Relaxed structures from a DFT study of O on N's site in a stack of orthorhombic Hf0.5Zr0.5O2 between TiN(111) electrodes

They can include metastable forms and reference structures, such as a clean host or a free molecule. Learned potentials proposed many of the starting structures, and made any amorphous part.

A periodic cell (Hf36N59O145Ti80Zr36, net moment 1.2 μB), relaxed in r2SCAN:
356
Lattice="15.1531 0 0 0 10.5307 0 -2.4378 1.1262 24.9902" pbc="T T T"
Ti 11.768 0.087 0
Ti 8.748 0.156 0.002
Ti 1.093 2.75 0.043
Ti 4.073 2.847 0.023
Ti 10.155 2.77 0.015
Ti 1.092 8.026 0.039
Ti 4.093 8.115 0.014
Ti 10.231 8.092 -0.002
Ti 2.659 0.168 0.081
Ti 2.651 5.429 0.071
N 7.172 1.085 1.047
N 10.212 6.295 1
N 1.102 1.023 1.147
N 10.246 1.014 1.088
N 4.15 1.084 1.127
N 13.252 1.052 1.093
N 2.592 3.673 1.142
N 5.634 3.721 1.072
N 8.687 3.7 1.056
N 11.72 3.668 1.062
N 14.738 3.667 1.099
N 1.107 6.288 1.14
N 4.136 6.342 1.122
N 7.162 6.349 1.057
N 13.236 6.297 1.067
N 2.597 8.939 1.145
N 8.684 8.943 1.066
N 11.739 8.918 1.093
N 14.75 8.935 1.125
N 5.647 8.983 1.097
Ti 7.172 4.567 2.244
Ti 8.677 7.187 2.218
Ti 2.617 1.944 2.335
Ti 8.691 1.928 2.254
Ti 11.721 1.922 2.266
Ti 14.733 1.925 2.336
Ti 5.654 1.956 2.282
Ti 13.242 4.546 2.264
Ti 1.113 4.551 2.328
Ti 4.13 4.571 2.321
Ti 10.208 4.58 2.259
Ti 2.613 7.207 2.34
Ti 5.648 7.226 2.265
Ti 11.74 7.188 2.253
Ti 14.74 7.178 2.327
Ti 1.099 9.824 2.33
Ti 4.145 9.838 2.321
Ti 7.173 9.832 2.26
Ti 10.207 9.827 2.313
Ti 13.244 9.804 2.29
N 5.657 0.196 3.516
N 8.698 0.18 3.506
N 11.727 0.169 3.533
N 7.175 2.813 3.494
N 10.212 2.814 3.52
N 13.227 2.804 3.544
N 8.704 5.442 3.491
N 11.712 5.429 3.524
N 5.654 5.457 3.508
N 7.184 8.078 3.496
N 10.213 8.062 3.503
N 13.227 8.062 3.546
N 2.615 0.169 3.572
N 14.74 0.171 3.569
N 1.1 2.803 3.577
N 4.13 2.811 3.557
N 2.614 5.432 3.573
N 14.737 5.432 3.559
N 1.098 8.067 3.576
N 4.133 8.07 3.552
Ti 7.198 1.023 4.72
Ti 11.788 3.648 4.734
Ti 8.629 3.651 4.664
Ti 7.187 6.307 4.699
Ti 10.205 6.413 4.705
Ti 8.69 8.939 4.736
Ti 1.114 1.041 4.84
Ti 4.128 1.047 4.792
Ti 13.204 1.018 4.808
Ti 10.208 1.084 4.757
Ti -0.414 3.696 4.799
Ti 2.626 3.688 4.822
Ti 5.645 3.684 4.764
Ti 1.121 6.309 4.835
Ti 4.126 6.304 4.799
Ti 13.19 6.286 4.79
Ti -0.412 8.952 4.793
Ti 2.634 8.95 4.822
Ti 5.659 8.954 4.75
Ti 11.718 8.951 4.793
N 5.703 1.942 5.939
N 8.708 1.929 5.928
O 10.197 4.527 5.932
N 7.19 4.57 5.86
N 5.675 7.205 5.931
N 8.7 7.18 5.922
N 10.193 9.81 5.941
N 7.175 9.868 5.911
N -0.433 1.92 6.006
N 2.639 1.897 6.016
N 11.721 1.958 5.964
N 4.15 4.54 5.998
N 1.107 4.566 6.006
N 13.174 4.589 6.003
N -0.437 7.187 5.993
N 2.632 7.163 6
N 11.713 7.217 5.959
N 1.094 9.827 6.007
N 4.161 9.813 5.961
N 13.178 9.854 6.009
Ti 7.241 2.868 7.01
Ti 5.739 5.417 6.995
Ti 7.209 8.115 6.987
Ti 5.643 10.74 7.026
Ti 1.096 2.816 7.147
Ti 4.215 2.79 7.149
Ti 13.248 2.864 7.1
Ti -0.468 5.425 7.109
Ti 8.628 5.433 7.052
Ti 11.661 5.52 7.12
Ti 10.217 8.012 7.12
Ti 1.088 8.081 7.147
Ti 4.2 8.093 7.117
Ti 13.238 8.125 7.09
Ti -0.484 10.689 7.129
Ti 8.691 10.694 7.053
Ti 11.614 10.776 7.108
Ti 10.235 2.688 7.176
Ti 2.65 5.378 7.176
Ti 2.676 10.62 7.174
O 5.823 9.016 8.131
O 5.849 3.692 8.187
O 7.158 6.355 8.165
O 1.212 1.109 8.351
O -0.559 3.517 8.45
O 8.726 3.631 8.414
O 1.152 6.395 8.367
O -0.58 8.777 8.437
O 4.242 0.931 8.486
O 9.959 1.027 8.482
O 9.953 6.276 8.454
O 8.706 8.821 8.451
Zr 2.682 2.269 9.548
Zr 10.488 4.494 9.562
Zr 0.741 4.725 9.582
Zr 2.62 7.55 9.573
Zr 10.459 9.767 9.574
Zr 0.713 9.987 9.578
Zr 8.091 1.866 9.729
Zr 13.123 1.738 9.83
Zr 4.927 4.432 9.838
Zr 13.089 7.014 9.816
Zr 8.107 7.116 9.784
Zr 4.837 9.657 9.786
O 6.668 0.603 10.616
O 6.645 3.18 10.721
O 11.742 3.202 10.71
O 6.662 5.847 10.702
O 6.615 8.445 10.703
O 11.71 8.467 10.705
O 11.715 0.569 10.817
O 11.706 5.835 10.827
O 1.783 0.724 11.004
O 1.383 3.275 10.979
O -0.813 5.559 11.03
O 1.766 5.986 11.035
O 1.318 8.559 11.022
O 9.18 0.511 11.079
O 9.2 3.132 11.126
O 9.178 5.782 11.077
O -0.807 10.815 11.075
O 4.011 2.912 11.16
O 3.954 8.164 11.25
O 9.173 8.386 11.18
O -1.109 2.807 11.449
O 13.993 8.05 11.482
O 4.394 5.43 11.646
O 4.389 10.703 11.597
Hf 7.74 9.755 11.936
Hf 5.536 1.805 12.003
Hf 10.575 1.851 12.045
Hf 12.912 4.418 12.04
Hf 7.758 4.478 11.963
Hf 5.516 7.086 12.022
Hf 10.584 7.112 12.068
Hf 12.899 9.684 12.051
Hf 0.487 1.793 12.205
Hf 2.71 4.45 12.172
Hf 0.466 7.066 12.219
Hf 2.707 9.707 12.158
O 6.897 0.672 13.24
O 11.901 0.626 13.315
O 6.467 3.304 13.257
O 11.523 3.27 13.288
O 6.901 5.938 13.27
O 11.909 5.891 13.315
O 11.515 8.538 13.295
O 6.461 8.577 13.253
O 1.435 3.171 13.472
O 1.774 5.801 13.502
O 1.429 8.435 13.492
O 1.773 11.072 13.49
O 8.86 4 13.748
O 9.529 1.369 13.791
O 9.532 6.628 13.802
O 8.845 9.275 13.755
O -0.603 1.284 13.922
O 4.537 1.413 13.907
O -1.251 3.978 13.867
O 3.781 3.957 13.934
O -0.605 6.545 13.936
O 4.541 6.685 13.938
O -1.257 9.247 13.88
O 3.775 9.233 13.944
Zr 7.841 2.247 14.563
Zr 12.897 2.209 14.62
Zr 10.517 4.843 14.596
Zr 5.464 4.873 14.559
Zr 7.836 7.516 14.559
Zr 12.898 7.481 14.626
Zr 5.456 10.136 14.556
Zr 10.502 10.115 14.593
Zr 2.842 2.172 14.728
Zr 2.836 7.442 14.735
Zr 0.4 4.796 14.762
Zr 0.404 10.065 14.756
O 6.87 0.849 15.85
O 6.49 3.493 15.844
O 6.482 8.756 15.845
O 11.885 0.854 15.899
O 11.529 3.483 15.877
O 6.877 6.111 15.859
O 11.887 6.117 15.892
O 11.523 8.752 15.876
O 1.771 0.862 16.012
O 1.439 3.484 16.035
O 1.772 6.129 16.021
O 1.432 8.752 16.044
O 8.884 2.824 16.34
O 8.878 8.089 16.338
O -1.22 2.807 16.407
O 4.45 5.432 16.365
O 9.506 5.434 16.378
O -1.228 8.069 16.418
O 4.448 10.702 16.362
O 9.496 10.71 16.376
O 3.834 2.812 16.455
O -0.615 5.441 16.498
O 3.829 8.081 16.461
O -0.618 10.707 16.494
Hf 5.513 1.896 17.103
Hf 10.52 1.903 17.14
Hf 7.837 4.525 17.128
Hf 5.509 7.16 17.098
Hf 10.523 7.172 17.127
Hf 7.828 9.797 17.124
Hf 2.813 4.544 17.222
Hf 12.867 4.522 17.17
Hf 2.813 9.808 17.221
Hf 12.862 9.79 17.172
Hf 0.424 1.898 17.262
Hf 0.424 7.165 17.271
O 6.509 3.237 18.402
O 11.512 3.268 18.436
O 6.836 5.881 18.427
O 11.865 5.901 18.442
O 6.493 8.508 18.416
O 11.51 8.528 18.432
O 6.834 11.148 18.437
O 1.751 5.818 18.527
O 1.753 11.089 18.519
O 11.857 11.161 18.456
O 1.444 3.191 18.591
O 1.448 8.458 18.596
O 4.447 1.351 18.79
O 4.442 6.618 18.776
O 9.478 1.39 18.882
O -1.259 3.984 18.916
O 3.833 3.962 18.925
O 8.842 3.999 18.922
O 9.479 6.638 18.863
O 3.831 9.235 18.932
O -1.259 9.253 18.916
O 8.841 9.269 18.885
O -0.618 1.352 19.008
O -0.616 6.618 19.016
Zr 7.84 2.23 19.741
Zr 12.87 2.246 19.725
Zr 5.459 4.872 19.666
Zr 10.486 4.895 19.695
Zr 7.843 7.48 19.701
Zr 12.864 7.516 19.72
Zr 5.447 10.15 19.684
Zr 10.469 10.15 19.709
Zr 2.882 2.165 19.776
Zr 0.385 4.814 19.795
Zr 2.897 7.429 19.78
Zr 0.39 10.08 19.788
O 1.703 0.954 21.04
O 6.434 3.551 20.998
O 11.416 3.545 21.058
O 4.204 5.777 21.111
O 1.711 6.217 21.055
O 6.771 6.154 21.093
O 11.884 6.176 21.062
O 6.427 8.79 21.061
O 11.444 8.82 21.053
O 4.187 11.038 21.129
O 6.74 11.431 21.098
O 11.904 11.446 21.091
O 1.411 3.593 21.242
O 1.4 8.856 21.243
O 8.925 8.206 21.328
O -1.26 2.976 21.41
O 3.871 3.09 21.429
O 9.405 5.625 21.374
O -1.252 8.239 21.408
O 3.862 8.34 21.436
O 9.418 10.914 21.365
O 8.848 2.93 21.474
O -0.714 5.524 21.49
O -0.7 10.791 21.488
Hf 7.893 9.802 22.121
Hf 0.286 1.94 22.178
Hf 5.335 1.997 22.214
Hf 7.878 4.624 22.167
Hf 2.852 4.742 22.234
Hf 0.278 7.192 22.189
Hf 5.353 7.229 22.214
Hf 2.833 9.97 22.222
Hf 10.488 2.014 22.267
Hf 12.793 4.641 22.277
Hf 10.471 7.262 22.276
Hf 12.818 9.89 22.258
O 12.204 3.039 23.625
O 11.087 5.649 23.585
O 4.596 5.68 23.61
O 12.225 8.311 23.623
O 10.973 10.95 23.628
O 4.737 11.069 23.646
O 6.343 3.052 23.663
O 1.628 5.752 23.666
O 1.625 11.033 23.654
O 7.766 11.002 23.767
O 0.2 3.053 23.855
O 0.21 8.329 23.856
Ti 10.783 3.92 24.92
Ti 4.724 4.01 24.923
Ti 9.305 6.51 24.909
Ti 6.197 6.58 24.917
Ti 10.84 9.2 24.935
Ti 4.68 9.283 24.919
Ti 3.202 1.3 24.98
Ti 12.327 1.291 24.966
Ti 3.223 6.597 24.964
Ti 12.335 6.568 24.956
